Relaxed structures: Pm-3m NbIr3(100) on Pa-3 MgSe2(100)

5 cells of NbIr3(100) on 2 of MgSe2(100), with [02-1] along [011]; the film is strained by +4.8% and +4.8% in the plane and −3.0% along its normal. The learned potential PET-MAD placed the film on the substrate, for up to three pairs of terminations. DFT then relaxed up to 6 Å on each side of the interface, with the rest of the substrate held and the rest of the film rigid, and the same atoms of each slab alone.

The interface (45 Ir, 24 Mg, 15 Nb and 48 Se atoms), relaxed in r2SCAN+rVV10:
132
Lattice="6.4411 6.4411 0 -6.4411 6.4411 0 0 0 43.2" pbc="T T F"
Se -0.71 0.814 7.033
Se -2.513 4.031 7.029
Se 3.928 4.031 7.029
Se -0.71 7.255 7.033
Mg -0.119 3.251 7.96
Mg -3.104 6.468 7.959
Mg 3.337 6.468 7.959
Mg -0.119 9.692 7.96
Se 2.534 2.607 8.35
Se -5.755 5.831 8.353
Se 0.686 5.831 8.353
Se 2.534 9.049 8.35
Se -0.709 2.509 10.384
Se -2.512 5.727 10.385
Se 3.929 5.727 10.385
Se -0.709 8.95 10.384
Mg 3.185 3.2 10.976
Mg -6.407 6.424 10.979
Mg 0.034 6.424 10.979
Mg 3.185 9.642 10.976
Se 0.686 3.907 11.704
Se -3.907 7.127 11.704
Se 2.534 7.127 11.704
Se 0.686 10.348 11.704
Se -0.686 0.686 13.553
Se -2.534 3.907 13.553
Se 3.907 3.907 13.553
Se -0.686 7.127 13.553
Mg 0 3.22 14.239
Mg -3.22 6.441 14.239
Mg 3.22 6.441 14.239
Mg 0 9.662 14.239
Se 2.534 2.534 14.925
Se -5.755 5.755 14.925
Se 0.686 5.755 14.925
Se 2.534 8.976 14.925
Se -0.686 2.534 16.773
Se -2.534 5.755 16.773
Se 3.907 5.755 16.773
Se -0.686 8.976 16.773
Mg 0 0 17.459
Mg -3.22 3.22 17.459
Mg 3.22 3.22 17.459
Mg 0 6.441 17.459
Se 0.686 3.907 18.145
Se -3.907 7.127 18.145
Se 2.534 7.127 18.145
Se 0.686 10.348 18.145
Se -0.707 0.737 19.98
Se -2.493 3.932 19.971
Se 3.924 3.933 19.964
Se -0.718 7.143 19.966
Mg -0.005 3.241 20.788
Mg -3.192 6.428 20.771
Mg 3.253 6.439 20.766
Mg -0.037 9.649 20.754
Se 2.531 2.548 21.309
Se -5.747 5.776 21.297
Se 0.682 5.791 21.331
Se 2.521 8.99 21.279
Mg -2.682 3.516 23.297
Mg 5.922 6.758 23.334
Mg -2.645 10.021 23.289
Se -2.938 5.991 23.449
Se 3.543 6.052 23.419
Mg -0.567 6.734 23.403
Se -0.302 9.215 23.404
Se -0.308 2.801 23.537
Se 2.437 2.678 25.438
Se 0.81 5.617 25.434
Se 2.413 9.065 25.44
Se 0.79 12.011 25.421
Nb 0.163 3.406 26.906
Ir 2.801 4.705 26.982
Nb -3.422 4.844 26.963
Ir -4.842 7.335 27.042
Ir 0.427 9.975 26.972
Ir -0.955 6.089 27.116
Nb 5.343 6.161 27.076
Nb -2.143 8.529 27.094
Ir 4.164 8.611 27.129
Nb 1.608 7.339 27.177
Ir -1.612 10.567 28.723
Ir -0.336 1.544 28.828
Ir 2.183 2.828 28.806
Ir -2.894 6.706 28.832
Ir 1.008 11.859 28.809
Ir -1.614 4.126 28.866
Ir 0.945 5.285 28.862
Ir 3.486 6.645 28.863
Ir -0.266 8.043 28.862
Ir 2.264 9.414 28.87
Ir 2.893 4.749 30.733
Ir -0.959 6.061 30.728
Ir -4.839 7.344 30.73
Ir 4.169 8.63 30.729
Ir 0.309 9.941 30.738
Nb 0.323 3.468 30.796
Nb -3.556 4.778 30.8
Nb 5.479 6.043 30.787
Nb 1.603 7.342 30.784
Nb -2.272 8.648 30.785
Ir -0.329 1.547 32.578
Ir 2.247 2.836 32.578
Ir -1.618 4.124 32.578
Ir 0.96 5.412 32.578
Ir -2.905 6.7 32.578
Ir 3.535 6.701 32.578
Ir -0.33 7.989 32.578
Ir 2.248 9.277 32.578
Ir -1.617 10.565 32.578
Ir 0.959 11.854 32.578
Ir 2.892 4.765 34.519
Ir -0.973 6.053 34.519
Ir -4.837 7.341 34.519
Ir 4.18 8.629 34.519
Ir 0.316 9.918 34.519
Nb 0.318 3.482 34.591
Nb -3.547 4.77 34.591
Nb 5.471 6.059 34.591
Nb 1.606 7.347 34.591
Nb -2.259 8.635 34.591
Ir -0.326 1.549 36.244
Ir 2.25 2.831 36.243
Ir -1.615 4.119 36.243
Ir 0.962 5.414 36.244
Ir -2.903 6.702 36.244
Ir 3.538 6.695 36.243
Ir -0.327 7.984 36.243
Ir 2.25 9.278 36.244
Ir -1.614 10.567 36.244
Ir 0.962 11.848 36.243

The strained slab of Pm-3m NbIr3(100) alone (45 Ir and 15 Nb atoms), relaxed in r2SCAN+rVV10:
60
Lattice="6.4411 6.4411 0 -6.4411 6.4411 0 0 0 22.4" pbc="T T F"
Ir 2.923 4.703 6.64
Ir -0.939 5.989 6.64
Ir -4.806 7.277 6.64
Ir 4.213 8.568 6.639
Ir 0.347 9.857 6.64
Nb 0.325 3.426 6.664
Nb -3.541 4.713 6.664
Nb 5.481 5.998 6.664
Nb 1.612 7.285 6.664
Nb -2.249 8.578 6.664
Ir -0.302 1.484 8.375
Ir 2.266 2.774 8.374
Ir -1.599 4.063 8.376
Ir 0.987 5.349 8.377
Ir -2.878 6.638 8.375
Ir 3.554 6.64 8.375
Ir -0.311 7.928 8.375
Ir 2.275 9.213 8.374
Ir -1.59 10.502 8.376
Ir 0.977 11.793 8.377
Ir 2.914 4.706 10.304
Ir -0.952 5.995 10.304
Ir -4.816 7.283 10.304
Ir 4.202 8.571 10.304
Ir 0.337 9.859 10.305
Nb 0.336 3.419 10.359
Nb -3.528 4.707 10.359
Nb 5.489 5.996 10.359
Nb 1.625 7.285 10.359
Nb -2.24 8.572 10.359
Ir -0.307 1.486 12.135
Ir 2.268 2.775 12.135
Ir -1.596 4.063 12.135
Ir 0.981 5.351 12.135
Ir -2.884 6.639 12.135
Ir 3.557 6.639 12.135
Ir -0.308 7.928 12.135
Ir 2.269 9.215 12.135
Ir -1.595 10.504 12.135
Ir 0.98 11.792 12.135
Nb 0.339 3.421 14.149
Nb -3.525 4.709 14.149
Ir 2.914 4.703 14.076
Ir -0.951 5.992 14.076
Nb 5.492 5.997 14.149
Ir -4.816 7.28 14.076
Nb 1.628 7.285 14.149
Nb -2.237 8.574 14.149
Ir 4.202 8.568 14.076
Ir 0.337 9.856 14.076
Ir -0.305 1.488 15.801
Ir 2.271 2.769 15.8
Ir -1.593 4.058 15.8
Ir 0.984 5.353 15.801
Ir -2.881 6.641 15.801
Ir 3.559 6.634 15.8
Ir -0.305 7.922 15.8
Ir 2.272 9.217 15.801
Ir -1.593 10.505 15.801
Ir 0.983 11.787 15.8

The interface (45 Ir, 24 Mg, 15 Nb and 48 Se atoms), relaxed in r2SCAN+rVV10:
132
Lattice="6.4411 6.4411 0 -6.4411 6.4411 0 0 0 43.2" pbc="T T F"
Se -0.71 0.814 7.259
Se -2.513 4.031 7.255
Se 3.928 4.031 7.255
Se -0.71 7.255 7.259
Mg -0.119 3.251 8.186
Mg -3.104 6.468 8.185
Mg 3.337 6.468 8.185
Mg -0.119 9.692 8.186
Se 2.534 2.607 8.576
Se -5.755 5.831 8.579
Se 0.686 5.831 8.579
Se 2.534 9.049 8.576
Se -0.709 2.509 10.61
Se -2.512 5.727 10.611
Se 3.929 5.727 10.611
Se -0.709 8.95 10.61
Mg 3.185 3.2 11.202
Mg -6.407 6.424 11.205
Mg 0.034 6.424 11.205
Mg 3.185 9.642 11.202
Se 0.686 3.907 11.93
Se -3.907 7.127 11.93
Se 2.534 7.127 11.93
Se 0.686 10.348 11.93
Se -0.686 0.686 13.778
Se -2.534 3.907 13.778
Se 3.907 3.907 13.778
Se -0.686 7.127 13.778
Mg 0 3.22 14.464
Mg -3.22 6.441 14.464
Mg 3.22 6.441 14.464
Mg 0 9.662 14.464
Se 2.534 2.534 15.151
Se -5.755 5.755 15.151
Se 0.686 5.755 15.151
Se 2.534 8.976 15.151
Se -0.686 2.534 16.999
Se -2.534 5.755 16.999
Se 3.907 5.755 16.999
Se -0.686 8.976 16.999
Mg 0 0 17.685
Mg -3.22 3.22 17.685
Mg 3.22 3.22 17.685
Mg 0 6.441 17.685
Se 0.686 3.907 18.371
Se -3.907 7.127 18.371
Se 2.534 7.127 18.371
Se 0.686 10.348 18.371
Se -2.548 3.905 20.225
Se 5.76 7.103 20.224
Se -2.534 10.334 20.227
Se -0.677 7.093 20.251
Mg 0.016 3.236 20.836
Mg 3.18 6.44 20.849
Mg -3.266 6.453 20.881
Mg 0.001 9.668 20.928
Se 2.523 2.567 21.631
Se 2.523 8.978 21.614
Se 0.66 5.747 21.69
Se 0.662 12.214 21.669
Se -0.67 2.511 23.258
Se 3.992 5.716 23.289
Se -2.684 5.693 23.386
Se -0.593 8.865 23.396
Mg -3.008 3.22 24.107
Mg -2.837 9.764 24.106
Mg -0.448 6.592 24.419
Mg 5.919 6.827 24.689
Se 2.594 7.089 24.705
Se -3.884 7.336 24.807
Se 0.579 3.93 24.959
Se 0.815 10.662 25.188
Ir -1.074 4.909 26.71
Ir -5.004 6.182 26.693
Ir 1.411 6.247 26.696
Ir -2.41 7.451 26.74
Ir 3.967 7.561 26.701
Ir 0.128 8.799 26.717
Ir -1.14 11.346 26.717
Ir 0.149 2.384 26.802
Ir 2.719 3.616 26.752
Ir 2.714 10.06 26.758
Nb -3.048 5.556 28.444
Nb 5.91 6.829 28.422
Nb -1.793 9.415 28.425
Ir -1.791 2.97 28.488
Nb 0.785 4.316 28.483
Ir 3.371 5.562 28.462
Ir -0.501 6.832 28.488
Ir -4.383 8.142 28.508
Nb 2.029 8.156 28.451
Ir 0.778 10.739 28.546
Ir 0.15 2.339 30.426
Ir 2.721 3.646 30.425
Ir -1.148 4.918 30.431
Ir -5.009 6.21 30.42
Ir 1.425 6.203 30.43
Ir -2.432 7.503 30.424
Ir 4.006 7.501 30.408
Ir 0.141 8.774 30.422
Ir 2.711 10.077 30.418
Ir -1.161 11.365 30.416
Nb 0.779 4.278 32.193
Nb -3.085 5.567 32.193
Nb 5.932 6.855 32.193
Nb 2.067 8.143 32.193
Nb -1.797 9.431 32.193
Ir -1.79 2.989 32.265
Ir 3.363 5.565 32.265
Ir -0.502 6.853 32.265
Ir -4.367 8.142 32.265
Ir 0.786 10.718 32.265
Ir 0.143 2.337 34.194
Ir 2.715 3.632 34.196
Ir -1.149 4.92 34.196
Ir -5.014 6.209 34.196
Ir 1.432 6.202 34.194
Ir -2.433 7.49 34.194
Ir 4.003 7.497 34.196
Ir 0.139 8.785 34.196
Ir 2.72 10.066 34.194
Ir -1.145 11.354 34.194
Ir -1.783 2.982 35.947
Nb 0.779 4.279 35.92
Nb -3.086 5.567 35.92
Ir 3.37 5.559 35.947
Ir -0.495 6.847 35.947
Nb 5.931 6.855 35.92
Ir -4.36 8.135 35.947
Nb 2.067 8.144 35.92
Nb -1.798 9.432 35.92
Ir 0.793 10.712 35.947

The strained slab of Pm-3m NbIr3(100) alone (45 Ir and 15 Nb atoms), relaxed in r2SCAN+rVV10:
60
Lattice="6.4411 6.4411 0 -6.4411 6.4411 0 0 0 22.4" pbc="T T F"
Ir 0.109 2.361 6.614
Ir 2.684 3.649 6.614
Ir -1.18 4.937 6.614
Ir -5.045 6.225 6.614
Ir 1.397 6.226 6.614
Ir -2.468 7.514 6.614
Ir 3.973 7.513 6.614
Ir 0.108 8.802 6.614
Ir 2.685 10.09 6.614
Ir -1.18 11.379 6.614
Nb 0.752 4.294 8.25
Nb -3.113 5.582 8.25
Nb 5.904 6.87 8.25
Nb 2.04 8.159 8.25
Nb -1.825 9.446 8.25
Ir -1.824 3.005 8.364
Ir 3.329 5.581 8.364
Ir -0.536 6.869 8.364
Ir -4.401 8.158 8.364
Ir 0.752 10.734 8.364
Ir 0.108 2.36 10.276
Ir 2.684 3.649 10.276
Ir -1.181 4.937 10.276
Ir -5.045 6.226 10.276
Ir 1.397 6.224 10.276
Ir -2.468 7.513 10.276
Ir 3.972 7.514 10.276
Ir 0.108 8.802 10.276
Ir 2.685 10.089 10.276
Ir -1.18 11.377 10.276
Nb 0.748 4.294 12.046
Nb -3.116 5.582 12.046
Nb 5.901 6.871 12.046
Nb 2.037 8.159 12.046
Nb -1.828 9.447 12.046
Ir -1.821 3.004 12.118
Ir 3.332 5.581 12.118
Ir -0.533 6.869 12.118
Ir -4.397 8.157 12.118
Ir 0.756 10.734 12.118
Ir 0.112 2.353 14.047
Ir 2.684 3.648 14.049
Ir -1.18 4.936 14.049
Ir -5.045 6.224 14.049
Ir 1.401 6.217 14.047
Ir -2.464 7.506 14.047
Ir 3.972 7.513 14.049
Ir 0.108 8.801 14.049
Ir 2.689 10.082 14.047
Ir -1.176 11.37 14.047
Ir -1.814 2.998 15.8
Nb 0.748 4.295 15.772
Nb -3.117 5.583 15.772
Ir 3.339 5.575 15.8
Ir -0.526 6.863 15.8
Nb 5.901 6.871 15.772
Ir -4.391 8.151 15.8
Nb 2.036 8.159 15.772
Nb -1.829 9.448 15.772
Ir 0.762 10.728 15.8
